Relaxed structures from a DFT study of the bcc Mo(110) / 7.2 C atoms per nm² / hcp Ru(0001) junction

They can include metastable forms and reference structures, such as a clean host or a free molecule. Learned potentials proposed many of the starting structures, and made any amorphous part.

One of the parted halves (MoRu75), relaxed in r2SCAN with the first 30 atoms held:
76
Lattice="8.1493 0 0 1.434 11.8575 0 0 0 34" pbc="T T F"
Ru 1.62 0.013 24.251
Ru 4.336 0.013 24.251
Ru 7.053 0.013 24.251
Ru 2.993 2.385 24.251
Ru 5.71 2.385 24.251
Ru 8.426 2.385 24.251
Ru 1.65 4.756 24.251
Ru 4.367 4.756 24.251
Ru 7.083 4.756 24.251
Ru 3.024 7.128 24.251
Ru 5.74 7.128 24.251
Ru 8.457 7.128 24.251
Ru 1.681 9.499 24.251
Ru 4.397 9.499 24.251
Ru 7.114 9.499 24.251
Ru 1.632 1.591 26.373
Ru 4.349 1.591 26.373
Ru 7.065 1.591 26.373
Ru 3.006 3.963 26.373
Ru 5.722 3.963 26.373
Ru 8.439 3.963 26.373
Ru 1.663 6.334 26.373
Ru 4.379 6.334 26.373
Ru 7.096 6.334 26.373
Ru 3.036 8.706 26.373
Ru 5.753 8.706 26.373
Ru 8.469 8.706 26.373
Ru 1.693 11.077 26.373
Ru 4.41 11.077 26.373
Ru 7.126 11.077 26.373
Mo 5.743 7.136 16.27
Ru 1.633 1.572 17.945
Ru 7.08 1.609 17.949
Ru 5.725 3.921 17.942
Ru 3.008 3.962 17.95
Ru 1.668 6.335 17.95
Ru 4.29 6.264 17.878
Ru 7.195 6.268 17.883
Ru 3.016 8.706 17.938
Ru 8.501 8.707 17.94
Ru 5.763 8.834 17.882
Ru 4.412 11.077 17.949
Ru 7.129 11.079 17.946
Ru 4.352 1.59 17.955
Ru 8.446 3.95 17.951
Ru 1.702 11.079 17.954
Ru 1.618 0.02 19.99
Ru 4.34 0.013 19.991
Ru 7.06 0.022 19.988
Ru 2.99 2.378 19.988
Ru 5.713 2.377 19.988
Ru 8.435 2.375 19.989
Ru 4.38 4.745 20.007
Ru 7.073 4.743 20.005
Ru 1.653 4.756 20
Ru 3.034 7.138 20.003
Ru 5.743 7.127 20.01
Ru 8.452 7.14 20.004
Ru 1.685 9.502 19.985
Ru 4.386 9.492 20.003
Ru 7.132 9.495 20.005
Ru 1.636 1.59 22.135
Ru 4.35 1.59 22.13
Ru 7.068 1.588 22.132
Ru 3.007 3.96 22.126
Ru 5.726 3.962 22.145
Ru 8.441 3.962 22.125
Ru 1.665 6.334 22.123
Ru 4.375 6.33 22.12
Ru 7.104 6.329 22.12
Ru 3.04 8.703 22.144
Ru 5.755 8.713 22.118
Ru 8.47 8.702 22.144
Ru 1.694 11.077 22.133
Ru 4.412 11.076 22.124
Ru 7.129 11.079 22.126

One of the parted halves (C7Mo68), relaxed in r2SCAN with the first 28 atoms held:
75
Lattice="8.1493 0 0 1.434 11.8575 0 0 0 34" pbc="T T F"
Mo 1.506 0.423 6.5
Mo 4.519 1.27 6.5
Mo 7.532 2.117 6.5
Mo 2.396 2.964 6.5
Mo 5.409 3.811 6.5
Mo 8.422 4.658 6.5
Mo 3.285 5.505 6.5
Mo 6.298 6.352 6.5
Mo 1.162 7.199 6.5
Mo 4.175 8.046 6.5
Mo 7.187 8.893 6.5
Mo 2.051 9.74 6.5
Mo 5.064 10.587 6.5
Mo 8.077 11.434 6.5
Mo 0 0 8.745
Mo 3.013 0.847 8.745
Mo 6.026 1.694 8.745
Mo 0.889 2.541 8.745
Mo 3.902 3.388 8.745
Mo 6.915 4.235 8.745
Mo 1.779 5.082 8.745
Mo 4.792 5.929 8.745
Mo 7.805 6.776 8.745
Mo 2.668 7.623 8.745
Mo 5.681 8.47 8.745
Mo 8.694 9.317 8.745
Mo 3.558 10.164 8.745
Mo 6.57 11.011 8.745
Mo 1.5 0.417 10.946
Mo 2.416 2.955 10.941
Mo 4.531 1.252 11
Mo 7.522 2.106 10.962
Mo 5.432 3.791 10.975
Mo 8.439 4.691 10.972
Mo 3.293 5.497 10.985
Mo 6.311 6.36 11.005
Mo 1.161 7.22 11.019
Mo 4.162 8.046 10.992
Mo 7.17 8.902 11.012
Mo 2.039 9.735 10.97
Mo 5.043 10.582 11.019
Mo 8.046 11.45 10.989
Mo 0.904 2.555 13.114
Mo 8.108 0.022 13.191
Mo 2.985 0.874 13.216
Mo 3.915 3.373 13.187
Mo 6.952 4.248 13.166
Mo 1.812 5.052 13.221
Mo 4.893 5.886 13.232
Mo 8.665 9.39 13.178
Mo 6.04 1.702 13.341
Mo 7.903 6.842 13.33
Mo 2.754 7.568 13.302
Mo 5.661 8.421 13.265
Mo 3.463 10.174 13.252
Mo 6.485 10.971 13.37
Mo 1.521 0.737 15.414
Mo 7.86 2.654 15.394
Mo 1.649 8.791 15.359
Mo 8.394 11.574 15.441
Mo 4.251 0.939 15.473
Mo 2.479 3.325 15.494
Mo 5.189 3.774 15.464
Mo 7.198 5.562 15.528
Mo 6.926 8.8 15.473
C 6.06 1.778 15.632
Mo 4.587 6.686 15.643
Mo 4.456 10.156 15.632
C 6.405 10.879 15.607
Mo 1.849 6.028 15.676
C 8.351 7.311 15.745
C 2.338 10.711 15.696
C 0.703 4.37 15.9
C 3.603 4.926 16.142
C 5.035 8.45 16.346

One of the parted halves (C6Mo68), relaxed in r2SCAN with the first 28 atoms held:
74
Lattice="8.1493 0 0 1.434 11.8575 0 0 0 34" pbc="T T F"
Mo 1.506 0.423 6.5
Mo 4.519 1.27 6.5
Mo 7.532 2.117 6.5
Mo 2.396 2.964 6.5
Mo 5.409 3.811 6.5
Mo 8.422 4.658 6.5
Mo 3.285 5.505 6.5
Mo 6.298 6.352 6.5
Mo 1.162 7.199 6.5
Mo 4.175 8.046 6.5
Mo 7.187 8.893 6.5
Mo 2.051 9.74 6.5
Mo 5.064 10.587 6.5
Mo 8.077 11.434 6.5
Mo 0 0 8.745
Mo 3.013 0.847 8.745
Mo 6.026 1.694 8.745
Mo 0.889 2.541 8.745
Mo 3.902 3.388 8.745
Mo 6.915 4.235 8.745
Mo 1.779 5.082 8.745
Mo 4.792 5.929 8.745
Mo 7.805 6.776 8.745
Mo 2.668 7.623 8.745
Mo 5.681 8.47 8.745
Mo 8.694 9.317 8.745
Mo 3.558 10.164 8.745
Mo 6.57 11.011 8.745
Mo 1.506 0.423 10.954
Mo 4.535 1.254 11.001
Mo 7.531 2.105 10.977
Mo 2.413 2.974 10.964
Mo 5.431 3.788 10.977
Mo 8.442 4.662 10.992
Mo 3.28 5.506 11.009
Mo 6.299 6.351 10.984
Mo 1.169 7.198 11.009
Mo 4.155 8.041 10.993
Mo 7.166 8.914 10.977
Mo 2.034 9.73 10.964
Mo 5.066 10.597 10.978
Mo 8.061 11.45 11.001
Mo 3.015 0.861 13.238
Mo 0.911 2.506 13.16
Mo 3.893 3.354 13.183
Mo 6.913 4.258 13.176
Mo 4.797 5.863 13.216
Mo 7.807 6.838 13.215
Mo 5.687 8.441 13.177
Mo 8.704 9.349 13.182
Mo 3.535 10.195 13.162
Mo 9.58 11.841 13.239
Mo 6.067 1.717 13.339
Mo 6.527 10.984 13.34
Mo 1.693 5.096 13.377
Mo 2.759 7.605 13.381
Mo 1.504 0.419 15.389
Mo 8.05 2.733 15.419
Mo 5.477 3.86 15.383
Mo 7.11 8.839 15.381
Mo 4.54 9.959 15.42
Mo 4.264 0.982 15.465
Mo 2.702 3.442 15.452
Mo 7.627 5.768 15.539
Mo 4.959 6.923 15.545
Mo 1.737 9.251 15.452
Mo 8.327 11.715 15.464
C 6.17 1.839 15.623
C 6.42 10.858 15.623
C 1.018 4.53 15.8
Mo 2.219 6.346 15.776
C 3.42 8.163 15.8
C 3.937 5.115 15.893
C 8.648 7.577 15.882

One of the parted halves (CRu75), relaxed in r2SCAN with the first 30 atoms held:
76
Lattice="8.1493 0 0 1.434 11.8575 0 0 0 34" pbc="T T F"
Ru 1.62 0.013 24.251
Ru 4.336 0.013 24.251
Ru 7.053 0.013 24.251
Ru 2.993 2.385 24.251
Ru 5.71 2.385 24.251
Ru 8.426 2.385 24.251
Ru 1.65 4.756 24.251
Ru 4.367 4.756 24.251
Ru 7.083 4.756 24.251
Ru 3.024 7.128 24.251
Ru 5.74 7.128 24.251
Ru 8.457 7.128 24.251
Ru 1.681 9.499 24.251
Ru 4.397 9.499 24.251
Ru 7.114 9.499 24.251
Ru 1.632 1.591 26.373
Ru 4.349 1.591 26.373
Ru 7.065 1.591 26.373
Ru 3.006 3.963 26.373
Ru 5.722 3.963 26.373
Ru 8.439 3.963 26.373
Ru 1.663 6.334 26.373
Ru 4.379 6.334 26.373
Ru 7.096 6.334 26.373
Ru 3.036 8.706 26.373
Ru 5.753 8.706 26.373
Ru 8.469 8.706 26.373
Ru 1.693 11.077 26.373
Ru 4.41 11.077 26.373
Ru 7.126 11.077 26.373
C 2.994 2.387 16.96
Ru 1.551 1.534 17.89
Ru 4.433 1.536 17.894
Ru 7.067 1.606 17.945
Ru 3.01 4.066 17.893
Ru 1.647 6.325 17.949
Ru 4.385 6.332 17.949
Ru 1.696 11.067 17.946
Ru 7.122 11.061 17.947
Ru 5.783 4 17.96
Ru 8.381 4.004 17.959
Ru 7.102 6.332 17.958
Ru 3.036 8.704 17.956
Ru 5.761 8.72 17.955
Ru 8.469 8.695 17.954
Ru 4.407 10.982 17.956
Ru 1.622 0.009 19.982
Ru 4.331 0.007 19.981
Ru 7.052 0.015 19.993
Ru 2.993 2.383 20.022
Ru 5.707 2.388 19.984
Ru 8.43 2.386 19.984
Ru 1.645 4.755 19.987
Ru 4.373 4.759 19.986
Ru 7.083 4.759 19.998
Ru 3.023 7.124 19.993
Ru 5.739 7.131 19.997
Ru 8.455 7.13 19.996
Ru 1.676 9.497 19.991
Ru 4.396 9.492 19.996
Ru 7.119 9.495 19.991
Ru 1.631 1.588 22.126
Ru 4.352 1.588 22.127
Ru 7.066 1.592 22.123
Ru 3.006 3.965 22.125
Ru 5.722 3.96 22.147
Ru 8.44 3.961 22.148
Ru 1.665 6.329 22.128
Ru 4.378 6.33 22.13
Ru 7.096 6.334 22.135
Ru 3.035 8.704 22.132
Ru 5.753 8.705 22.134
Ru 8.47 8.705 22.135
Ru 1.695 11.08 22.126
Ru 4.41 11.075 22.144
Ru 7.124 11.079 22.126

One of the parted halves (C7Mo68), relaxed in r2SCAN with the first 28 atoms held:
75
Lattice="8.1493 0 0 1.434 11.8575 0 0 0 34" pbc="T T F"
Mo 1.506 0.423 6.5
Mo 4.519 1.27 6.5
Mo 7.532 2.117 6.5
Mo 2.396 2.964 6.5
Mo 5.409 3.811 6.5
Mo 8.422 4.658 6.5
Mo 3.285 5.505 6.5
Mo 6.298 6.352 6.5
Mo 1.162 7.199 6.5
Mo 4.175 8.046 6.5
Mo 7.187 8.893 6.5
Mo 2.051 9.74 6.5
Mo 5.064 10.587 6.5
Mo 8.077 11.434 6.5
Mo 0 0 8.745
Mo 3.013 0.847 8.745
Mo 6.026 1.694 8.745
Mo 0.889 2.541 8.745
Mo 3.902 3.388 8.745
Mo 6.915 4.235 8.745
Mo 1.779 5.082 8.745
Mo 4.792 5.929 8.745
Mo 7.805 6.776 8.745
Mo 2.668 7.623 8.745
Mo 5.681 8.47 8.745
Mo 8.694 9.317 8.745
Mo 3.558 10.164 8.745
Mo 6.57 11.011 8.745
Mo 1.513 0.416 10.988
Mo 4.538 1.271 10.977
Mo 7.547 2.125 11.005
Mo 2.427 2.953 10.965
Mo 5.437 3.812 10.985
Mo 8.432 4.648 10.961
Mo 3.287 5.525 10.979
Mo 6.285 6.353 11.012
Mo 1.15 7.218 10.964
Mo 4.155 8.067 11.006
Mo 7.158 8.91 10.983
Mo 2.05 9.749 10.993
Mo 5.057 10.582 10.995
Mo 8.076 11.42 10.987
Mo 1.704 5.057 13.149
Mo 7.766 6.808 13.128
Mo 6.061 1.612 13.159
Mo 0.946 2.506 13.186
Mo 3.962 3.461 13.246
Mo 4.72 5.959 13.205
Mo 8.659 9.341 13.194
Mo 3.039 0.89 13.265
Mo 2.577 7.617 13.318
Mo 3.582 10.187 13.251
Mo 6.558 10.968 13.289
Mo 1.448 11.851 13.336
Mo 6.94 4.27 13.379
Mo 5.656 8.41 13.357
C 5.789 3.082 14.675
C 8.609 4.024 14.801
Mo 7.678 2.11 15.312
Mo 2.309 3.381 15.443
Mo 6.48 6.294 15.448
Mo 7.725 8.632 15.438
Mo 2.195 9.946 15.402
Mo 4.547 1.614 15.452
Mo 1.141 6.035 15.49
Mo 2.058 0.58 15.601
Mo 3.702 7.249 15.602
C 1.636 8.009 15.601
Mo 4.954 10.008 15.622
Mo 7.592 11.352 15.564
C 8.159 0.09 15.655
Mo 4.786 4.549 15.657
C 5.632 8.106 15.711
C 2.939 5.289 16.131
C 5.491 11.768 16.372

One of the parted halves (Ru75), relaxed in r2SCAN with the first 30 atoms held:
75
Lattice="8.1493 0 0 1.434 11.8575 0 0 0 34" pbc="T T F"
Ru 1.62 0.013 24.251
Ru 4.336 0.013 24.251
Ru 7.053 0.013 24.251
Ru 2.993 2.385 24.251
Ru 5.71 2.385 24.251
Ru 8.426 2.385 24.251
Ru 1.65 4.756 24.251
Ru 4.367 4.756 24.251
Ru 7.083 4.756 24.251
Ru 3.024 7.128 24.251
Ru 5.74 7.128 24.251
Ru 8.457 7.128 24.251
Ru 1.681 9.499 24.251
Ru 4.397 9.499 24.251
Ru 7.114 9.499 24.251
Ru 1.632 1.591 26.373
Ru 4.349 1.591 26.373
Ru 7.065 1.591 26.373
Ru 3.006 3.963 26.373
Ru 5.722 3.963 26.373
Ru 8.439 3.963 26.373
Ru 1.663 6.334 26.373
Ru 4.379 6.334 26.373
Ru 7.096 6.334 26.373
Ru 3.036 8.706 26.373
Ru 5.753 8.706 26.373
Ru 8.469 8.706 26.373
Ru 1.693 11.077 26.373
Ru 4.41 11.077 26.373
Ru 7.126 11.077 26.373
Ru 1.634 1.588 17.955
Ru 4.351 1.586 17.955
Ru 7.067 1.587 17.955
Ru 3.009 3.959 17.955
Ru 5.724 3.96 17.955
Ru 8.442 3.958 17.954
Ru 1.664 6.33 17.955
Ru 4.381 6.33 17.955
Ru 7.098 6.329 17.955
Ru 3.039 8.701 17.954
Ru 5.755 8.702 17.954
Ru 8.471 8.703 17.955
Ru 1.695 11.073 17.954
Ru 4.411 11.073 17.955
Ru 7.129 11.073 17.955
Ru 1.62 0.013 19.991
Ru 4.337 0.012 19.991
Ru 7.054 0.012 19.991
Ru 2.994 2.384 19.991
Ru 5.71 2.384 19.991
Ru 8.426 2.384 19.992
Ru 1.651 4.755 19.991
Ru 4.367 4.756 19.992
Ru 7.084 4.756 19.992
Ru 3.024 7.127 19.992
Ru 5.741 7.127 19.991
Ru 8.457 7.127 19.991
Ru 1.681 9.499 19.991
Ru 4.398 9.499 19.991
Ru 7.114 9.498 19.992
Ru 1.633 1.59 22.13
Ru 4.35 1.59 22.13
Ru 7.066 1.59 22.13
Ru 3.007 3.961 22.13
Ru 5.723 3.961 22.13
Ru 8.44 3.961 22.13
Ru 1.664 6.333 22.13
Ru 4.38 6.333 22.13
Ru 7.096 6.333 22.13
Ru 3.037 8.704 22.13
Ru 5.754 8.704 22.131
Ru 8.47 8.704 22.13
Ru 1.694 11.076 22.13
Ru 4.41 11.076 22.13
Ru 7.127 11.076 22.13

One of the parted halves (C6Mo68), relaxed in r2SCAN with the first 28 atoms held:
74
Lattice="8.1493 0 0 1.434 11.8575 0 0 0 34" pbc="T T F"
Mo 1.506 0.423 6.5
Mo 4.519 1.27 6.5
Mo 7.532 2.117 6.5
Mo 2.396 2.964 6.5
Mo 5.409 3.811 6.5
Mo 8.422 4.658 6.5
Mo 3.285 5.505 6.5
Mo 6.298 6.352 6.5
Mo 1.162 7.199 6.5
Mo 4.175 8.046 6.5
Mo 7.187 8.893 6.5
Mo 2.051 9.74 6.5
Mo 5.064 10.587 6.5
Mo 8.077 11.434 6.5
Mo 0 0 8.745
Mo 3.013 0.847 8.745
Mo 6.026 1.694 8.745
Mo 0.889 2.541 8.745
Mo 3.902 3.388 8.745
Mo 6.915 4.235 8.745
Mo 1.779 5.082 8.745
Mo 4.792 5.929 8.745
Mo 7.805 6.776 8.745
Mo 2.668 7.623 8.745
Mo 5.681 8.47 8.745
Mo 8.694 9.317 8.745
Mo 3.558 10.164 8.745
Mo 6.57 11.011 8.745
Mo 2.413 2.942 10.946
Mo 1.501 0.414 10.992
Mo 4.539 1.271 10.972
Mo 7.547 2.105 11.018
Mo 5.448 3.803 10.966
Mo 8.445 4.644 10.972
Mo 3.298 5.53 10.954
Mo 6.299 6.351 10.996
Mo 1.158 7.22 10.959
Mo 4.161 8.066 11.012
Mo 7.157 8.912 10.993
Mo 2.036 9.754 11.005
Mo 5.046 10.58 10.994
Mo 8.057 11.441 11.012
Mo 1.801 5.066 13.122
Mo 7.808 6.772 13.12
Mo 3.019 0.882 13.22
Mo 0.929 2.524 13.22
Mo 3.933 3.436 13.154
Mo 4.785 5.904 13.165
Mo 8.628 9.338 13.206
Mo 6.035 1.706 13.259
Mo 2.604 7.596 13.33
Mo 3.555 10.169 13.254
Mo 6.536 11.008 13.279
Mo 8.14 0.002 13.374
Mo 6.993 4.199 13.355
Mo 5.656 8.408 13.35
Mo 2.344 3.177 15.334
Mo 4.535 1.654 15.439
Mo 7.539 2.214 15.379
Mo 6.504 6.195 15.353
Mo 7.75 8.503 15.44
Mo 2.179 9.8 15.42
Mo 1.997 0.464 15.517
Mo 4.958 4.24 15.502
Mo 1.103 5.849 15.462
Mo 7.64 11.287 15.547
C 7.272 4.24 15.558
Mo 3.745 7.034 15.59
C 1.698 7.791 15.616
Mo 4.928 9.893 15.603
C 0.006 0.008 15.66
C 5.639 8.042 15.74
C 3.027 5.054 15.877
C 5.518 11.73 16.161

One of the parted halves (CRu75), relaxed in r2SCAN with the first 30 atoms held:
76
Lattice="8.1493 0 0 1.434 11.8575 0 0 0 34" pbc="T T F"
Ru 1.62 0.013 24.251
Ru 4.336 0.013 24.251
Ru 7.053 0.013 24.251
Ru 2.993 2.385 24.251
Ru 5.71 2.385 24.251
Ru 8.426 2.385 24.251
Ru 1.65 4.756 24.251
Ru 4.367 4.756 24.251
Ru 7.083 4.756 24.251
Ru 3.024 7.128 24.251
Ru 5.74 7.128 24.251
Ru 8.457 7.128 24.251
Ru 1.681 9.499 24.251
Ru 4.397 9.499 24.251
Ru 7.114 9.499 24.251
Ru 1.632 1.591 26.373
Ru 4.349 1.591 26.373
Ru 7.065 1.591 26.373
Ru 3.006 3.963 26.373
Ru 5.722 3.963 26.373
Ru 8.439 3.963 26.373
Ru 1.663 6.334 26.373
Ru 4.379 6.334 26.373
Ru 7.096 6.334 26.373
Ru 3.036 8.706 26.373
Ru 5.753 8.706 26.373
Ru 8.469 8.706 26.373
Ru 1.693 11.077 26.373
Ru 4.41 11.077 26.373
Ru 7.126 11.077 26.373
C 4.337 0.015 16.96
Ru 4.353 1.695 17.893
Ru 2.99 3.954 17.949
Ru 5.728 3.961 17.949
Ru 3.04 8.695 17.947
Ru 8.465 8.69 17.947
Ru 4.329 11.02 17.89
Ru 7.211 11.022 17.894
Ru 1.695 11.092 17.945
Ru 1.575 1.632 17.959
Ru 7.126 1.629 17.96
Ru 8.445 3.962 17.958
Ru 1.663 6.324 17.954
Ru 4.379 6.333 17.956
Ru 7.105 6.349 17.955
Ru 5.751 8.611 17.956
Ru 1.624 0.015 19.984
Ru 4.336 0.012 20.022
Ru 7.05 0.017 19.984
Ru 2.989 2.383 19.987
Ru 5.716 2.388 19.985
Ru 8.427 2.388 19.998
Ru 1.65 4.759 19.996
Ru 4.367 4.752 19.993
Ru 7.082 4.76 19.997
Ru 3.02 7.125 19.992
Ru 5.74 7.121 19.996
Ru 8.462 7.124 19.991
Ru 1.68 9.501 19.993
Ru 4.4 9.496 19.982
Ru 7.109 9.493 19.981
Ru 1.634 1.589 22.148
Ru 4.349 1.594 22.125
Ru 7.066 1.589 22.147
Ru 3.008 3.957 22.128
Ru 5.722 3.959 22.13
Ru 8.439 3.963 22.136
Ru 1.664 6.334 22.135
Ru 4.379 6.332 22.132
Ru 7.096 6.333 22.134
Ru 3.039 8.708 22.126
Ru 5.754 8.704 22.144
Ru 8.468 8.708 22.126
Ru 1.694 11.079 22.123
Ru 4.408 11.074 22.126
Ru 7.129 11.074 22.127

One of the parted halves (C5Mo68), relaxed in r2SCAN with the first 28 atoms held:
73
Lattice="8.1493 0 0 1.434 11.8575 0 0 0 34" pbc="T T F"
Mo 1.506 0.423 6.5
Mo 4.519 1.27 6.5
Mo 7.532 2.117 6.5
Mo 2.396 2.964 6.5
Mo 5.409 3.811 6.5
Mo 8.422 4.658 6.5
Mo 3.285 5.505 6.5
Mo 6.298 6.352 6.5
Mo 1.162 7.199 6.5
Mo 4.175 8.046 6.5
Mo 7.187 8.893 6.5
Mo 2.051 9.74 6.5
Mo 5.064 10.587 6.5
Mo 8.077 11.434 6.5
Mo 0 0 8.745
Mo 3.013 0.847 8.745
Mo 6.026 1.694 8.745
Mo 0.889 2.541 8.745
Mo 3.902 3.388 8.745
Mo 6.915 4.235 8.745
Mo 1.779 5.082 8.745
Mo 4.792 5.929 8.745
Mo 7.805 6.776 8.745
Mo 2.668 7.623 8.745
Mo 5.681 8.47 8.745
Mo 8.694 9.317 8.745
Mo 3.558 10.164 8.745
Mo 6.57 11.011 8.745
Mo 1.49 0.45 10.956
Mo 4.508 1.275 11.022
Mo 7.513 2.114 10.975
Mo 2.406 2.967 10.997
Mo 5.417 3.798 11.004
Mo 8.437 4.666 10.988
Mo 3.297 5.496 11
Mo 6.322 6.343 10.976
Mo 1.176 7.186 11.005
Mo 4.176 8.028 10.96
Mo 7.189 8.893 10.999
Mo 2.037 9.723 10.962
Mo 5.043 10.6 10.977
Mo 8.04 11.444 10.974
Mo 5.678 8.467 13.129
Mo 3.539 10.172 13.126
Mo 2.987 0.852 13.24
Mo 0.865 2.537 13.242
Mo 6.962 4.251 13.206
Mo 1.793 5.085 13.236
Mo 4.85 5.907 13.194
Mo 8.693 9.335 13.172
Mo 9.541 11.831 13.182
Mo 6.034 1.687 13.305
Mo 3.907 3.378 13.339
Mo 2.724 7.653 13.337
Mo 7.827 6.82 13.354
Mo 6.5 11.017 13.354
Mo 1.525 0.208 15.316
Mo 4.57 1.16 15.395
Mo 7.559 2.064 15.378
Mo 5.762 4.028 15.431
Mo 3.112 5.412 15.42
Mo 5.684 6.775 15.442
Mo 7.005 9.018 15.37
Mo 2.021 2.828 15.481
Mo 8.44 5.166 15.483
Mo 4.212 9.384 15.464
Mo 8.535 11.019 15.481
C 3.585 7.43 15.638
Mo 1.551 8.176 15.588
C 6.248 10.988 15.555
C 3.916 3.367 15.712
C 7.832 7.066 15.707
C 2.294 10.174 15.857

One of the parted halves (C2Ru75), relaxed in r2SCAN with the first 30 atoms held:
77
Lattice="8.1493 0 0 1.434 11.8575 0 0 0 34" pbc="T T F"
Ru 1.62 0.013 24.251
Ru 4.336 0.013 24.251
Ru 7.053 0.013 24.251
Ru 2.993 2.385 24.251
Ru 5.71 2.385 24.251
Ru 8.426 2.385 24.251
Ru 1.65 4.756 24.251
Ru 4.367 4.756 24.251
Ru 7.083 4.756 24.251
Ru 3.024 7.128 24.251
Ru 5.74 7.128 24.251
Ru 8.457 7.128 24.251
Ru 1.681 9.499 24.251
Ru 4.397 9.499 24.251
Ru 7.114 9.499 24.251
Ru 1.632 1.591 26.373
Ru 4.349 1.591 26.373
Ru 7.065 1.591 26.373
Ru 3.006 3.963 26.373
Ru 5.722 3.963 26.373
Ru 8.439 3.963 26.373
Ru 1.663 6.334 26.373
Ru 4.379 6.334 26.373
Ru 7.096 6.334 26.373
Ru 3.036 8.706 26.373
Ru 5.753 8.706 26.373
Ru 8.469 8.706 26.373
Ru 1.693 11.077 26.373
Ru 4.41 11.077 26.373
Ru 7.126 11.077 26.373
C 2.987 2.372 16.946
C 8.445 7.134 16.942
Ru 1.546 1.532 17.888
Ru 4.425 1.529 17.889
Ru 7.062 1.6 17.942
Ru 3.016 4.044 17.89
Ru 5.779 3.995 17.949
Ru 1.732 6.294 17.893
Ru 4.382 6.343 17.946
Ru 7.009 6.289 17.896
Ru 8.468 8.799 17.886
Ru 1.702 11.068 17.945
Ru 7.104 11.055 17.946
Ru 8.38 3.912 17.962
Ru 3.094 8.736 17.962
Ru 5.702 8.744 17.962
Ru 4.409 11.005 17.962
Ru 1.621 0.013 19.99
Ru 4.331 0.011 19.987
Ru 7.05 0.011 19.995
Ru 2.999 2.381 20.023
Ru 5.705 2.388 19.983
Ru 8.43 2.38 19.983
Ru 1.644 4.752 19.969
Ru 4.374 4.758 19.99
Ru 7.09 4.757 19.983
Ru 3.02 7.131 19.99
Ru 5.742 7.134 19.993
Ru 8.458 7.132 20.028
Ru 1.683 9.496 19.988
Ru 4.397 9.498 20
Ru 7.112 9.493 19.989
Ru 1.63 1.59 22.128
Ru 4.354 1.589 22.129
Ru 7.066 1.592 22.123
Ru 3.004 3.969 22.121
Ru 5.726 3.965 22.141
Ru 1.668 6.326 22.126
Ru 4.378 6.332 22.123
Ru 7.094 6.331 22.131
Ru 8.47 8.71 22.129
Ru 1.694 11.077 22.125
Ru 7.126 11.076 22.125
Ru 8.441 3.961 22.166
Ru 3.036 8.704 22.15
Ru 5.753 8.705 22.152
Ru 4.411 11.077 22.151
